Relaxed structures from a DFT study of SiH2N(C(CH3)(NCH(CH3)2))(CH(CH3)2) adsorbed on Co/Si-terminated CoSi(100)

They can include metastable forms and reference structures, such as a clean host or a free molecule. Learned potentials proposed many of the starting structures, and made any amorphous part.

A slab (C8Co64H19N2Si65), relaxed in rev-vdW-DF2 with the first 64 atoms held:
158
Lattice="12.4992 0 0 0 12.4992 0 0 0 25" pbc="T T F"
Co 0 2.219 6
Co 6.25 2.219 6
Co 3.125 5.344 6
Co 9.374 5.344 6
Co 0 8.469 6
Co 6.25 8.469 6
Co 3.125 11.594 6
Co 9.374 11.594 6
Si 0.983 0 6.055
Si 7.232 0 6.055
Si 4.107 3.125 6.055
Si 10.357 3.125 6.055
Si 0.983 6.25 6.055
Si 7.232 6.25 6.055
Si 4.107 9.374 6.055
Si 10.357 9.374 6.055
Si 4.687 0.58 6.874
Si 10.937 0.58 6.874
Co 2.468 1.562 6.929
Co 8.718 1.562 6.929
Si 1.562 3.704 6.874
Si 7.812 3.704 6.874
Co 5.593 4.687 6.929
Co 11.842 4.687 6.929
Si 4.687 6.829 6.874
Si 10.937 6.829 6.874
Co 2.468 7.812 6.929
Co 8.718 7.812 6.929
Si 1.562 9.954 6.874
Si 7.812 9.954 6.874
Co 5.593 10.937 6.929
Co 11.842 10.937 6.929
Co 4.687 2.468 8.21
Co 10.937 2.468 8.21
Co 1.562 5.593 8.21
Co 7.812 5.593 8.21
Co 4.687 8.718 8.21
Co 10.937 8.718 8.21
Co 1.562 11.842 8.21
Co 7.812 11.842 8.21
Si 0.58 1.562 8.264
Si 6.829 1.562 8.264
Si 3.704 4.687 8.264
Si 9.954 4.687 8.264
Si 0.58 7.812 8.264
Si 6.829 7.812 8.264
Si 3.704 10.937 8.264
Si 9.954 10.937 8.264
Co 5.344 0 9.139
Co 11.594 0 9.139
Si 3.125 0.983 9.084
Si 9.374 0.983 9.084
Co 2.219 3.125 9.139
Co 8.469 3.125 9.139
Si 0 4.107 9.084
Si 6.25 4.107 9.084
Co 5.344 6.25 9.139
Co 11.594 6.25 9.139
Si 3.125 7.232 9.084
Si 9.374 7.232 9.084
Co 2.219 9.374 9.139
Co 8.469 9.374 9.139
Si 0 10.357 9.084
Si 6.25 10.357 9.084
Co 0.014 2.217 10.43
Co 6.264 2.227 10.421
Co 3.135 5.341 10.425
Co 9.375 5.329 10.438
Co 0.01 8.459 10.424
Co 6.249 8.466 10.414
Co 3.134 11.59 10.425
Co 9.392 11.6 10.421
Si 0.983 0 10.495
Si 4.11 3.136 10.503
Si 10.362 3.125 10.492
Si 0.984 6.242 10.501
Si 7.228 6.237 10.492
Si 4.1 9.381 10.483
Si 10.358 9.369 10.491
Si 7.239 12.495 10.478
Si 4.682 0.577 11.294
Si 10.954 0.565 11.305
Co 2.493 1.542 11.312
Co 8.74 1.551 11.332
Si 1.575 3.698 11.307
Si 7.832 3.685 11.338
Co 5.599 4.687 11.347
Co 11.862 4.656 11.32
Si 4.688 6.813 11.313
Si 10.942 6.811 11.297
Co 2.48 7.782 11.313
Co 8.729 7.775 11.311
Si 1.564 9.937 11.306
Si 7.822 9.961 11.28
Co 5.608 10.918 11.303
Co 11.858 10.902 11.31
Co 4.755 2.507 12.632
Co 10.976 2.478 12.618
Co 1.629 5.616 12.635
Co 4.696 8.74 12.594
Co 10.982 8.73 12.607
Co 1.608 11.857 12.608
Co 7.861 11.855 12.6
Si 6.851 1.499 12.711
Co 7.843 5.583 12.658
Si 6.802 7.889 12.682
Si 3.732 10.921 12.847
Si 0.616 1.546 12.853
Si 9.972 4.618 12.87
Si 3.753 4.683 12.915
Si 0.602 7.792 12.853
Si 9.99 10.91 12.858
Co 2.215 3.077 13.411
Co 11.576 6.18 13.402
Si 9.476 7.179 13.45
Co 2.209 9.319 13.421
Co 8.445 9.328 13.376
Co 11.604 12.436 13.404
Co 5.327 12.456 13.398
Si 3.217 0.947 13.466
Si 9.493 0.898 13.489
Si 6.306 4.026 13.533
Si 0.102 4.061 13.472
Co 5.426 6.184 13.531
Si 3.217 7.201 13.474
Si 0.098 10.31 13.48
Si 6.332 10.34 13.471
Co 8.464 2.971 13.562
Si 7.248 6.367 14.811
H 5.52 2.061 15.127
N 7.161 3.309 15.095
H 5.46 6.248 15.097
H 7.361 7.626 15.613
H 7.518 0.577 15.721
C 8.201 3.933 15.788
H 10.89 5.576 15.809
C 6.265 2.366 15.883
N 8.16 5.276 15.958
H 9.067 2.037 16.291
C 6.859 1.078 16.445
H 10.19 3.379 16.378
H 5.04 4.06 16.505
H 6.021 0.39 16.645
C 9.157 3.082 16.585
H 8.92 7.069 16.602
C 10.558 5.764 16.846
C 5.539 3.184 16.948
C 9.047 6.022 16.914
H 11.075 6.671 17.192
H 7.396 1.225 17.392
H 4.771 2.558 17.426
H 10.89 4.933 17.481
H 8.984 3.173 17.671
H 6.229 3.533 17.733
C 8.491 5.926 18.337
H 7.431 6.217 18.359
H 8.584 4.912 18.751
H 9.051 6.608 18.994

A slab (C8Co64H19N2Si65), relaxed in rev-vdW-DF2 with the first 64 atoms held:
158
Lattice="12.4992 0 0 0 12.4992 0 0 0 25" pbc="T T F"
Co 0 2.219 6
Co 6.25 2.219 6
Co 3.125 5.344 6
Co 9.374 5.344 6
Co 0 8.469 6
Co 6.25 8.469 6
Co 3.125 11.594 6
Co 9.374 11.594 6
Si 0.983 0 6.055
Si 7.232 0 6.055
Si 4.107 3.125 6.055
Si 10.357 3.125 6.055
Si 0.983 6.25 6.055
Si 7.232 6.25 6.055
Si 4.107 9.374 6.055
Si 10.357 9.374 6.055
Si 4.687 0.58 6.874
Si 10.937 0.58 6.874
Co 2.468 1.562 6.929
Co 8.718 1.562 6.929
Si 1.562 3.704 6.874
Si 7.812 3.704 6.874
Co 5.593 4.687 6.929
Co 11.842 4.687 6.929
Si 4.687 6.829 6.874
Si 10.937 6.829 6.874
Co 2.468 7.812 6.929
Co 8.718 7.812 6.929
Si 1.562 9.954 6.874
Si 7.812 9.954 6.874
Co 5.593 10.937 6.929
Co 11.842 10.937 6.929
Co 4.687 2.468 8.21
Co 10.937 2.468 8.21
Co 1.562 5.593 8.21
Co 7.812 5.593 8.21
Co 4.687 8.718 8.21
Co 10.937 8.718 8.21
Co 1.562 11.842 8.21
Co 7.812 11.842 8.21
Si 0.58 1.562 8.264
Si 6.829 1.562 8.264
Si 3.704 4.687 8.264
Si 9.954 4.687 8.264
Si 0.58 7.812 8.264
Si 6.829 7.812 8.264
Si 3.704 10.937 8.264
Si 9.954 10.937 8.264
Co 5.344 0 9.139
Co 11.594 0 9.139
Si 3.125 0.983 9.084
Si 9.374 0.983 9.084
Co 2.219 3.125 9.139
Co 8.469 3.125 9.139
Si 0 4.107 9.084
Si 6.25 4.107 9.084
Co 5.344 6.25 9.139
Co 11.594 6.25 9.139
Si 3.125 7.232 9.084
Si 9.374 7.232 9.084
Co 2.219 9.374 9.139
Co 8.469 9.374 9.139
Si 0 10.357 9.084
Si 6.25 10.357 9.084
Co 0.012 2.227 10.42
Co 6.265 2.215 10.427
Co 3.141 5.343 10.419
Co 9.39 5.341 10.426
Co 0.012 8.46 10.428
Co 6.26 8.465 10.425
Co 3.132 11.596 10.428
Co 9.387 11.595 10.427
Si 0.984 -0.001 10.495
Si 7.232 0.002 10.495
Si 4.107 3.126 10.493
Si 10.365 3.13 10.498
Si 0.984 6.242 10.486
Si 7.233 6.245 10.491
Si 4.106 9.37 10.494
Si 10.358 9.374 10.483
Si 4.691 0.561 11.309
Si 10.949 0.58 11.3
Co 2.478 1.543 11.33
Co 8.743 1.544 11.313
Si 1.573 3.69 11.298
Si 7.818 3.696 11.305
Co 5.613 4.661 11.309
Si 4.694 6.816 11.304
Si 10.957 6.813 11.33
Co 2.485 7.779 11.309
Co 8.729 7.788 11.302
Si 1.565 9.941 11.303
Si 7.816 9.945 11.301
Co 5.605 10.904 11.313
Co 11.856 10.914 11.303
Co 11.85 4.684 11.35
Co 4.742 2.479 12.598
Co 11.005 2.5 12.624
Co 1.591 5.574 12.588
Co 7.867 5.617 12.615
Co 4.725 8.731 12.615
Co 10.971 8.739 12.597
Co 1.609 11.855 12.619
Co 7.856 11.863 12.611
Si 6.86 1.545 12.841
Si 9.989 4.671 12.827
Si 0.593 7.759 12.79
Si 6.853 7.798 12.847
Si 9.988 10.923 12.848
Si 0.623 1.55 12.855
Si 3.736 4.658 12.865
Si 3.726 10.908 12.856
Co 2.266 3.029 13.446
Co 8.463 3.078 13.415
Co 5.333 6.196 13.411
Si 9.448 7.202 13.44
Co 2.189 9.302 13.409
Co 8.465 9.327 13.408
Co 5.336 12.439 13.413
Co 11.59 12.454 13.402
Si 3.229 0.949 13.51
Si 9.474 0.941 13.456
Si 6.343 4.076 13.476
Si 3.21 7.164 13.465
Si 0.083 10.321 13.456
Si 6.347 10.314 13.475
Si 0.095 4.048 13.595
Co 11.617 6.151 13.565
H 11.595 2.145 15.227
H 11.377 8.174 15.252
Si 1.987 3.637 15.527
N 11.897 6.211 15.521
N 0.053 3.952 15.625
H 9.868 3.962 15.573
H 2.416 5.023 15.939
H 1.27 8.107 15.941
C 11.648 2.806 16.111
C 11.672 7.569 16.122
C 12.291 5.217 16.257
H 9.555 2.432 16.419
C 10.229 3.301 16.379
H 9.596 7.127 16.58
C 0.442 8.238 16.656
H 0.25 9.319 16.742
H 2.263 2.82 16.76
H 0.619 1.444 16.99
C 10.469 7.592 17.065
C 12.182 1.95 17.256
H 10.133 3.837 17.335
H 10.209 8.639 17.282
H 11.431 1.171 17.458
H 0.777 7.883 17.639
C 0.053 5.235 17.737
H 1.014 4.744 17.948
H 10.646 7.081 18.021
H 12.341 2.51 18.188
H 0.077 6.24 18.155
H 11.773 4.667 18.267

A slab (C8Co64H19N2Si65), relaxed in rev-vdW-DF2 with the first 64 atoms held:
158
Lattice="12.4992 0 0 0 12.4992 0 0 0 25" pbc="T T F"
Co 0 2.219 6
Co 6.25 2.219 6
Co 3.125 5.344 6
Co 9.374 5.344 6
Co 0 8.469 6
Co 6.25 8.469 6
Co 3.125 11.594 6
Co 9.374 11.594 6
Si 0.983 0 6.055
Si 7.232 0 6.055
Si 4.107 3.125 6.055
Si 10.357 3.125 6.055
Si 0.983 6.25 6.055
Si 7.232 6.25 6.055
Si 4.107 9.374 6.055
Si 10.357 9.374 6.055
Si 4.687 0.58 6.874
Si 10.937 0.58 6.874
Co 2.468 1.562 6.929
Co 8.718 1.562 6.929
Si 1.562 3.704 6.874
Si 7.812 3.704 6.874
Co 5.593 4.687 6.929
Co 11.842 4.687 6.929
Si 4.687 6.829 6.874
Si 10.937 6.829 6.874
Co 2.468 7.812 6.929
Co 8.718 7.812 6.929
Si 1.562 9.954 6.874
Si 7.812 9.954 6.874
Co 5.593 10.937 6.929
Co 11.842 10.937 6.929
Co 4.687 2.468 8.21
Co 10.937 2.468 8.21
Co 1.562 5.593 8.21
Co 7.812 5.593 8.21
Co 4.687 8.718 8.21
Co 10.937 8.718 8.21
Co 1.562 11.842 8.21
Co 7.812 11.842 8.21
Si 0.58 1.562 8.264
Si 6.829 1.562 8.264
Si 3.704 4.687 8.264
Si 9.954 4.687 8.264
Si 0.58 7.812 8.264
Si 6.829 7.812 8.264
Si 3.704 10.937 8.264
Si 9.954 10.937 8.264
Co 5.344 0 9.139
Co 11.594 0 9.139
Si 3.125 0.983 9.084
Si 9.374 0.983 9.084
Co 2.219 3.125 9.139
Co 8.469 3.125 9.139
Si 0 4.107 9.084
Si 6.25 4.107 9.084
Co 5.344 6.25 9.139
Co 11.594 6.25 9.139
Si 3.125 7.232 9.084
Si 9.374 7.232 9.084
Co 2.219 9.374 9.139
Co 8.469 9.374 9.139
Si 0 10.357 9.084
Si 6.25 10.357 9.084
Co 0.021 2.224 10.431
Co 6.267 2.214 10.427
Co 3.126 5.331 10.419
Co 9.391 5.336 10.427
Co -0.001 8.456 10.422
Co 6.261 8.471 10.422
Co 3.138 11.601 10.424
Co 9.388 11.606 10.428
Si 0.982 0.011 10.496
Si 7.241 0.001 10.493
Si 4.112 3.117 10.485
Si 10.368 3.129 10.495
Si 0.974 6.242 10.489
Si 7.234 6.248 10.489
Si 4.106 9.384 10.489
Si 10.35 9.368 10.495
Si 4.702 0.564 11.298
Si 10.964 0.579 11.293
Co 8.742 1.576 11.341
Si 1.581 3.687 11.338
Si 7.838 3.695 11.316
Co 5.613 4.648 11.315
Co 11.864 4.65 11.334
Si 4.682 6.847 11.261
Si 10.935 6.804 11.314
Co 2.47 7.789 11.294
Co 8.726 7.784 11.315
Si 1.555 9.934 11.292
Si 7.814 9.947 11.31
Co 5.609 10.919 11.311
Co 11.849 10.904 11.304
Co 2.485 1.565 11.351
Co 4.809 2.469 12.638
Co 11.013 2.492 12.629
Co 1.587 5.606 12.61
Co 7.846 5.594 12.602
Co 10.969 8.723 12.613
Co 4.731 8.755 12.607
Co 1.577 11.827 12.591
Co 7.852 11.862 12.62
Si 3.708 4.73 12.719
Si 6.889 1.522 12.806
Si 0.59 7.784 12.839
Si 0.646 1.574 12.92
Si 9.958 4.639 12.857
Si 6.862 7.806 12.867
Si 3.744 10.892 12.854
Si 9.993 10.917 12.855
Co 5.308 6.232 13.319
Si 3.144 0.8 13.419
Si 9.492 0.907 13.434
Co 11.572 6.182 13.433
Si 3.199 7.215 13.436
Co 2.192 9.313 13.399
Co 8.459 9.33 13.413
Co 5.31 12.478 13.437
Co 11.604 12.455 13.381
Si 0.123 4.072 13.515
Si 6.353 4.103 13.509
Si 9.45 7.184 13.481
Si 0.071 10.305 13.47
Si 6.334 10.337 13.493
Co 8.431 3.017 13.595
Co 2.381 3.064 13.586
Si 4.306 2.584 14.796
H 2.778 3.315 15.141
H 4.995 5.745 15.135
N 5.877 3.866 15.38
H 10.086 2.649 15.541
N 8.074 3 15.517
H 7.487 5.997 15.695
H 4.431 1.75 16.026
C 5.477 5.209 16.004
H 8.719 0.492 16.141
C 6.937 3.224 16.119
C 9.295 2.6 16.303
C 6.684 6.029 16.446
H 6.376 7.08 16.557
H 3.522 4.551 16.74
C 9.28 1.154 16.819
H 10.314 0.781 16.861
H 9.691 4.646 16.917
C 4.384 5.15 17.066
H 4.022 6.176 17.236
C 9.678 3.638 17.359
H 7.084 5.693 17.415
C 6.622 2.883 17.548
H 5.58 2.543 17.616
H 10.696 3.414 17.711
H 8.856 1.056 17.828
H 7.267 2.088 17.925
H 4.746 4.763 18.027
H 9.016 3.64 18.235
H 6.729 3.754 18.211

A slab (C8Co64H19N2Si65), relaxed in rev-vdW-DF2 with the first 64 atoms held:
158
Lattice="12.4992 0 0 0 12.4992 0 0 0 25" pbc="T T F"
Co 0 2.219 6
Co 6.25 2.219 6
Co 3.125 5.344 6
Co 9.374 5.344 6
Co 0 8.469 6
Co 6.25 8.469 6
Co 3.125 11.594 6
Co 9.374 11.594 6
Si 0.983 0 6.055
Si 7.232 0 6.055
Si 4.107 3.125 6.055
Si 10.357 3.125 6.055
Si 0.983 6.25 6.055
Si 7.232 6.25 6.055
Si 4.107 9.374 6.055
Si 10.357 9.374 6.055
Si 4.687 0.58 6.874
Si 10.937 0.58 6.874
Co 2.468 1.562 6.929
Co 8.718 1.562 6.929
Si 1.562 3.704 6.874
Si 7.812 3.704 6.874
Co 5.593 4.687 6.929
Co 11.842 4.687 6.929
Si 4.687 6.829 6.874
Si 10.937 6.829 6.874
Co 2.468 7.812 6.929
Co 8.718 7.812 6.929
Si 1.562 9.954 6.874
Si 7.812 9.954 6.874
Co 5.593 10.937 6.929
Co 11.842 10.937 6.929
Co 4.687 2.468 8.21
Co 10.937 2.468 8.21
Co 1.562 5.593 8.21
Co 7.812 5.593 8.21
Co 4.687 8.718 8.21
Co 10.937 8.718 8.21
Co 1.562 11.842 8.21
Co 7.812 11.842 8.21
Si 0.58 1.562 8.264
Si 6.829 1.562 8.264
Si 3.704 4.687 8.264
Si 9.954 4.687 8.264
Si 0.58 7.812 8.264
Si 6.829 7.812 8.264
Si 3.704 10.937 8.264
Si 9.954 10.937 8.264
Co 5.344 0 9.139
Co 11.594 0 9.139
Si 3.125 0.983 9.084
Si 9.374 0.983 9.084
Co 2.219 3.125 9.139
Co 8.469 3.125 9.139
Si 0 4.107 9.084
Si 6.25 4.107 9.084
Co 5.344 6.25 9.139
Co 11.594 6.25 9.139
Si 3.125 7.232 9.084
Si 9.374 7.232 9.084
Co 2.219 9.374 9.139
Co 8.469 9.374 9.139
Si 0 10.357 9.084
Si 6.25 10.357 9.084
Co 0.014 2.213 10.421
Co 6.262 2.217 10.424
Co 3.141 5.344 10.425
Co 9.393 5.355 10.43
Co 6.266 8.469 10.429
Co 12.49 8.456 10.442
Co 3.135 11.588 10.422
Co 9.378 11.587 10.421
Si 7.229 0.006 10.479
Si 4.107 3.125 10.486
Si 10.359 3.124 10.484
Si 0.982 6.249 10.498
Si 7.241 6.27 10.495
Si 10.347 9.348 10.53
Si 4.111 9.371 10.495
Si 0.981 12.495 10.492
Si 4.689 0.566 11.302
Si 10.947 0.586 11.282
Co 2.484 1.533 11.311
Co 8.732 1.546 11.309
Si 1.576 3.691 11.298
Si 7.821 3.7 11.292
Co 11.87 4.644 11.3
Co 5.608 4.672 11.296
Si 4.698 6.829 11.301
Si 10.943 6.82 11.316
Co 2.493 7.785 11.31
Si 1.57 9.94 11.292
Si 7.818 9.94 11.319
Co 5.604 10.914 11.306
Co 11.852 10.889 11.325
Co 8.74 7.802 11.382
Co 4.726 2.482 12.597
Co 10.987 2.495 12.606
Co 1.627 5.604 12.608
Co 7.849 5.608 12.599
Co 4.755 8.747 12.625
Co 1.612 11.859 12.605
Co 7.823 11.882 12.591
Si 9.929 11.009 12.71
Si 6.854 1.548 12.839
Si 9.98 4.673 12.807
Co 10.967 8.7 12.771
Si 3.738 10.928 12.846
Si 0.615 1.543 12.851
Si 3.746 4.672 12.85
Si 0.632 7.775 12.856
Si 6.881 7.809 12.878
Co 2.225 3.07 13.402
Co 8.453 3.083 13.412
Si 6.312 4.053 13.421
Co 5.342 6.205 13.402
Co 11.627 6.163 13.37
Co 2.228 9.32 13.392
Co 5.334 12.454 13.422
Co 11.578 12.46 13.369
Si 3.22 0.942 13.481
Si 9.466 0.966 13.469
Si 0.116 4.053 13.462
Si 3.235 7.2 13.478
Co 8.502 9.358 13.52
Si 0.123 10.306 13.452
Si 6.334 10.342 13.471
Si 9.43 7.049 13.661
Si 10.29 9.408 14.857
H 7.459 5.835 15.044
H 8.583 9.472 15.115
H 8.963 3.968 15.634
N 9.221 6.707 15.56
H 10.695 10.662 15.578
H 0.579 6.797 15.903
C 8.038 5.911 15.981
H 0.092 9.275 15.991
N 10.832 8.235 16.146
H 7.362 3.917 16.418
C 8.317 4.465 16.387
C 10.12 7.138 16.448
H 6.914 7.681 16.532
C 12.155 8.587 16.74
C 0.632 7.411 16.817
C 7.13 6.683 16.941
H 1.657 7.806 16.884
H 6.175 6.143 17.038
H 8.799 4.349 17.366
H 10.895 5.474 17.553
C 10.356 6.415 17.745
H 0.467 6.764 17.689
H 11.348 10.237 17.904
H 7.546 6.806 17.952
C 12.039 9.393 18.035
H 9.407 6.158 18.226
H 0.529 9.798 18.298
H 10.937 7.02 18.443
H 11.69 8.79 18.885
